Relaxed surfaces of Ag2MgGaF7 (Imma)

Miller indices refer to the conventional cell with roughly a = 7.3 Å, b = 10.2 Å, c = 7.7 Å. A slab's termination, or an adsorbate's site, needn't be the most stable one. Unless it was free, the lattice is the bulk crystal's, which may come from another functional.

A (013) slab (20 Ag, 70 F, 10 Ga and 10 Mg atoms), relaxed in r2SCAN with the first 44 atoms held:
110
Lattice="7.2547 0 0 3.6274 15.7553 0 0 0 26.6668" pbc="T T F"
Ga 3.627 3.073 11.19
Ag 7.255 3.073 11.19
Mg 5.441 10.951 11.19
Mg 9.068 10.951 11.19
F 7.255 14.391 11.792
F 7.255 10.773 11.9
F 2.262 4.062 12.027
F 4.992 4.062 12.027
F 2.262 9.28 12.16
F 4.992 9.28 12.16
F 3.627 14.267 12.284
Ag 1.814 0.136 12.43
Ag 5.441 0.136 12.43
Ga 3.627 8.014 12.43
Ag 7.255 8.014 12.43
F 3.627 1.76 12.576
F 2.262 6.747 12.7
F 4.992 6.747 12.7
F 4.992 11.965 12.834
F 9.517 11.965 12.834
F 7.255 5.255 12.961
F 7.255 1.636 13.069
Mg 1.814 5.076 13.67
Mg 5.441 5.076 13.67
Ga 3.627 12.954 13.67
Ag 7.255 12.954 13.67
F 3.627 8.517 14.272
F 3.627 4.898 14.38
F 4.992 13.943 14.507
F 9.517 13.943 14.507
F 1.365 3.406 14.64
F 5.89 3.406 14.64
F 7.255 8.393 14.764
Ag 3.627 2.139 14.91
Ga 7.255 2.139 14.91
Ag 5.441 10.017 14.91
Ag 9.068 10.017 14.91
F 3.627 11.641 15.056
F 1.365 0.873 15.181
F 5.89 0.873 15.181
F 5.89 6.091 15.314
F 8.62 6.091 15.314
F 7.255 15.136 15.441
F 7.255 11.517 15.549
F 1.41 4.988 7.057
F 5.844 4.988 7.057
Ag 3.627 3.895 7.354
F 7.255 10.243 7.359
F 1.274 2.568 7.613
F 5.981 2.568 7.613
Ga 7.255 3.969 7.604
F 3.627 12.796 7.698
Ag 5.424 11.573 7.771
Ag 9.086 11.573 7.771
F 5.758 8 7.933
F 8.752 8 7.933
F 3.627 1.29 7.98
F 7.255 13.28 8.153
Mg 1.862 1.077 8.737
Mg 5.393 1.077 8.737
Ga 7.255 8.843 8.665
Ag 3.627 9.252 8.669
F 7.255 0.621 8.989
F 7.255 4.498 9.364
Ag 1.973 6.176 9.465
Ag 5.282 6.176 9.465
F 5.933 9.911 9.596
F 8.577 9.911 9.596
F 5.904 15.154 9.607
F 8.606 15.154 9.607
F 3.627 4.3 9.733
Ag 3.627 13.827 9.838
Ga 7.255 13.854 9.918
F 7.255 7.543 10.064
F 5.859 12.647 10.292
F 8.651 12.647 10.292
F 2.231 2.069 10.353
F 5.024 2.069 10.353
F 3.627 11.082 10.438
F 3.627 7.602 10.549
Ag 3.627 6.881 16.048
Ga 7.255 7.065 16.152
Mg 5.466 14.981 16.174
Mg 9.043 14.981 16.174
F 7.255 2.654 16.755
F 3.627 14.83 16.872
F 5.84 8.077 16.986
F 8.669 8.077 16.986
F 3.627 2.657 17.147
F 5.888 13.28 17.091
F 8.622 13.28 17.091
Ag 1.782 4.267 17.391
Ag 5.473 4.267 17.391
Ga 7.255 12.023 17.388
Ag 3.627 12.391 17.352
F 5.691 10.744 17.478
F 8.818 10.744 17.478
F 7.255 5.894 17.593
F 2.338 0.232 17.802
F 4.917 0.232 17.802
F 3.627 5.529 17.848
Ga 3.627 1.414 18.509
Mg 5.525 9.165 18.507
Mg 8.984 9.165 18.507
Ag 7.255 1.195 18.665
F 3.627 9.124 18.867
F 7.255 11.985 19.166
F 7.255 8.963 19.276
F 2.227 2.071 19.473
F 5.028 2.071 19.473

A (100) slab (12 Ag, 42 F, 6 Ga and 6 Mg atoms), relaxed in r2SCAN:
66
Lattice="7.6711 0 0 0 10.1875 0 0 0 25.2821" pbc="T T F"
Ag 2.921 7.641 7.044
F 3.269 1.042 7.431
F 3.269 4.052 7.431
F 4.684 6.267 7.592
F 4.684 9.014 7.592
Mg 2.672 2.547 8.337
Ga 3.912 5.192 8.823
F 2.181 6.061 8.774
F 2.181 9.22 8.774
Ga 3.912 10.089 8.823
F 0.937 2.547 9.031
Ag 7.525 5.361 8.95
Ag 7.525 9.92 8.95
F 5.489 0.898 9.087
F 5.489 4.195 9.087
F 6.866 7.641 9.19
F 3.058 1.285 9.964
F 3.058 3.809 9.964
F 4.289 6.247 10.345
F 4.289 9.035 10.345
Ag 1.457 7.641 10.594
Ag 5.878 2.547 10.741
Mg 5.646 7.641 10.769
Mg 1.756 2.547 10.903
F 0.496 1.137 11.288
F 0.496 3.956 11.288
F 6.926 6.235 11.31
F 6.926 9.047 11.31
F 5.887 0.958 12.641
F 2.609 2.547 12.641
F 5.887 4.136 12.641
Ga 7.55 5.101 12.641
Ag 3.792 5.299 12.641
F 1.541 6.062 12.641
F 4.913 7.641 12.641
F 1.541 9.219 12.641
Ag 3.792 9.982 12.641
Ga 7.55 10.18 12.641
F 0.496 1.137 13.994
F 0.496 3.956 13.994
F 6.926 6.235 13.972
F 6.926 9.047 13.972
Mg 1.756 2.547 14.379
Ag 5.878 2.547 14.541
Mg 5.646 7.641 14.513
Ag 1.457 7.641 14.689
F 4.289 6.247 14.937
F 4.289 9.035 14.937
F 3.058 1.285 15.318
F 3.058 3.809 15.318
F 6.866 7.641 16.092
F 5.489 0.898 16.195
F 5.489 4.195 16.195
F 0.937 2.547 16.251
Ag 7.525 5.361 16.332
Ag 7.525 9.92 16.332
Ga 3.912 5.192 16.459
F 2.181 6.061 16.508
F 2.181 9.22 16.508
Ga 3.912 10.089 16.459
Mg 2.672 2.547 16.945
F 4.684 6.267 17.69
F 4.684 9.014 17.69
F 3.269 1.042 17.851
F 3.269 4.052 17.851
Ag 2.921 7.641 18.238

A (110) slab (16 Ag, 56 F, 8 Ga and 8 Mg atoms), relaxed in r2SCAN with the first 38 atoms held:
88
Lattice="7.3359 0 0 -0.6856 13.0781 0 0 0 26.2189" pbc="T T F"
F 5.161 5.118 11.089
F 1.15 11.657 11.089
F 3.6 2.877 11.195
F -0.41 9.416 11.195
Ag 0.05 0.031 11.632
Ag 3.718 0.031 11.632
Mg 1.713 3.3 11.632
Ga 5.381 3.3 11.632
Ag -0.292 6.57 11.632
Ag 3.375 6.57 11.632
Ga 1.37 9.839 11.632
Mg 5.038 9.839 11.632
F -0.175 3.723 12.07
F 3.151 10.262 12.07
F 5.601 1.483 12.175
F 1.59 8.022 12.175
F 1.678 1.698 12.8
F 5.003 8.237 12.8
F 2.227 4.474 13.109
F 5.552 11.013 13.109
F 4.95 3.705 13.418
F 0.939 10.244 13.418
F 3.364 0.111 14.044
F 6.689 6.65 14.044
F 3.985 6.275 14.149
F -0.026 12.814 14.149
Ga 1.844 1.131 14.587
Ag 5.512 1.131 14.587
Ag -0.161 4.401 14.587
Mg 3.507 4.401 14.587
Ag 1.501 7.67 14.587
Ga 5.169 7.67 14.587
Mg -0.504 10.94 14.587
Ag 3.164 10.94 14.587
F 3.028 2.526 15.024
F 6.353 9.065 15.024
F 0.324 2.151 15.13
F 3.649 8.69 15.13
F 1.603 9.239 7.359
F 4.716 8.092 7.589
Ag 6.844 8.748 7.738
F 1.472 1.005 7.909
F 3.713 10.725 8.046
F 0.604 3.819 8.094
F 6.291 11.251 8.068
F 3.126 4.475 8.247
F 6.11 0.635 8.308
Ag 1.263 11.641 8.361
Mg 3.142 8.836 8.519
Mg 0.075 2.031 8.73
Ag 3.345 2.126 8.72
Ga 1.549 5.297 8.727
F 2.494 6.9 8.737
Ga 4.791 12.021 8.737
F -0.01 6.249 8.852
Ag 4.929 6.19 8.895
F 3.223 12.926 9.244
F 5.878 2.828 9.841
F 1.848 9.457 9.883
F 4.364 8.672 10.165
F 1.121 2.033 10.314
F 1.682 4.946 10.534
F 5.11 11.57 10.501
F 1.981 5.137 15.636
F 5.336 11.68 15.742
F 0.934 10.943 15.874
F 4.759 4.435 16.098
F 5.279 7.027 16.322
F 2.075 0.516 16.392
F 1.593 7.362 17.065
F 5.704 0.846 17.157
Ag 3.833 2.506 17.445
Ag 7.001 2.843 17.448
Ga 1.728 5.543 17.413
F -0.096 5.445 17.538
Mg 1.361 11.826 17.47
Ga 5.128 12.1 17.526
Mg 5.25 5.662 17.757
F 3.275 12.202 17.774
F 1.805 3.753 17.918
Ag 3.57 8.619 17.876
F -0.451 12.349 18.096
F 3.312 5.864 18.237
F 5.119 10.428 18.219
Ag -0.241 8.728 18.302
F 1.513 10.132 18.376
F 5.319 3.898 18.612
F 5.497 7.29 18.835

A (011) slab (16 Ag, 56 F, 8 Ga and 8 Mg atoms), relaxed in r2SCAN with the first 36 atoms held:
88
Lattice="7.3359 0 0 0.1614 12.6116 0 0 0 26.6561" pbc="T T F"
F 0.839 3.08 11.175
F 6.825 5.453 11.175
F 4.587 9.386 11.175
F 3.238 11.759 11.175
Ag 3.063 1.743 11.419
Mg 6.731 1.743 11.419
Ga 1.269 4.895 11.419
Mg 4.937 4.895 11.419
Mg 3.144 8.048 11.419
Ag 6.812 8.048 11.419
Mg 1.35 11.201 11.419
Ga 5.018 11.201 11.419
F 5.287 0.405 11.663
F 3.05 4.338 11.663
F 1.7 6.711 11.663
F 6.799 10.644 11.663
F 5.452 3.101 12.004
F 1.864 9.407 12.004
F 7.209 1.498 13.328
F 1.05 4.77 13.312
F 4.972 5.431 13.328
F 3.622 7.804 13.328
F 4.798 11.076 13.312
F 1.385 11.737 13.328
F 2.578 1.466 13.717
F 6.326 7.772 13.717
Ga 1.058 0.602 14.483
Ag 4.726 0.602 14.483
Ag 2.932 3.755 14.483
Ag 6.6 3.755 14.483
Ag 1.138 6.907 14.483
Ga 4.806 6.907 14.483
Ag 3.013 10.06 14.483
Ag 6.681 10.06 14.483
F 3.286 6.043 15.249
F 7.035 12.349 15.249
F 6.082 1.525 7.176
F 0.318 10.187 7.192
F 6.236 4.254 7.312
F 1.653 7.552 7.356
F 3.053 10.033 7.652
F 3.666 2.288 8.007
Ga 5.378 2.914 8.179
Ga 1.445 9.187 8.236
Ag 7.346 12.366 8.22
Ag 7.069 6.116 8.399
Ag 3.338 6.242 8.593
Ag 5 9.149 8.575
Ag 3.081 12.275 8.669
Ag 1.582 2.162 9.008
F 7.157 8.37 9.038
F 4.748 4.27 9.401
F 6.377 2.179 9.547
F 1.531 4.921 9.516
F 1.29 10.67 9.502
F 5.242 11.426 9.515
F 2.578 8.36 9.56
F 0.698 0.414 10.748
F 4.404 6.674 10.719
F 0.884 2.185 15.544
F 6.071 5.947 15.544
F 1.252 9.089 15.508
F 4.886 2.764 15.583
F 4.725 8.353 15.602
F 2.426 12.405 15.599
F 4.285 10.785 16.151
F 0.685 7.1 17.012
F 4.346 0.776 17.119
F 2.865 3.26 17.052
F 6.635 9.651 17.099
Mg 1.059 2.58 17.486
Ga 4.658 2.647 17.546
Mg 6.52 5.896 17.477
Ga 1.061 8.959 17.513
Mg 4.739 9.199 17.471
Mg 3.138 12 17.486
F 0.533 4.478 17.587
F 2.895 8.459 17.564
F 1.591 10.768 17.622
F 6.495 2.106 17.698
F 5.109 4.523 17.652
Ag 3.058 5.977 17.715
Ag 6.65 12.107 17.764
F 1.646 0.822 18.003
F 5.296 7.3 17.996
F 4.404 10.85 18.545
F 4.196 2.478 19.24
F 0.658 8.598 19.195
